Relaxed structures: F-43m ScNiSb(110) on F-43m ZnTe(110)

1 cell of ScNiSb(110) on 1 of ZnTe(110), with [1-10] along [1-10]; the film is strained by +0.3% and +0.3% in the plane and −0.2% along its normal. The learned potential PET-MAD placed the film on the substrate, for up to three pairs of terminations. DFT then relaxed up to 6 Å on each side of the interface, with the rest of the substrate held and the rest of the film rigid, and the same atoms of each slab alone.

The strained slab of F-43m ScNiSb(110) alone (11 Ni, 11 Sb and 11 Sc atoms), relaxed in r2SCAN+rVV10:
33
Lattice="4.303 0 0 0 6.0853 0 0 0 35.84" pbc="T T F"
Sb 0.032 1.451 7.111
Sc 0.032 4.485 7.308
Ni 2.184 2.963 7.418
Sc 2.184 1.504 9.345
Sb 2.184 4.569 9.375
Ni 0.032 6.021 9.382
Sb 0.032 1.505 11.499
Ni 2.184 3.033 11.512
Sc 0.032 4.539 11.506
Sc 2.183 1.509 13.639
Sb 2.184 4.555 13.639
Ni 0.033 6.072 13.64
Sb 0.032 1.512 15.78
Ni 2.185 3.029 15.78
Sc 0.032 4.551 15.78
Sc 2.183 1.509 17.921
Sb 2.184 4.555 17.921
Ni 0.033 6.072 17.921
Sb 0.032 1.512 20.061
Ni 2.185 3.029 20.062
Sc 0.032 4.551 20.061
Sc 2.183 1.509 22.202
Sb 2.184 4.555 22.202
Ni 0.033 6.072 22.202
Sb 0.032 1.509 24.323
Ni 2.185 3.027 24.321
Sc 0.034 4.548 24.323
Ni 0.034 6.063 26.437
Sc 2.187 1.499 26.483
Sb 2.183 4.561 26.452
Ni 2.187 2.934 28.429
Sc 0.033 4.511 28.528
Sb 0.034 1.485 28.729
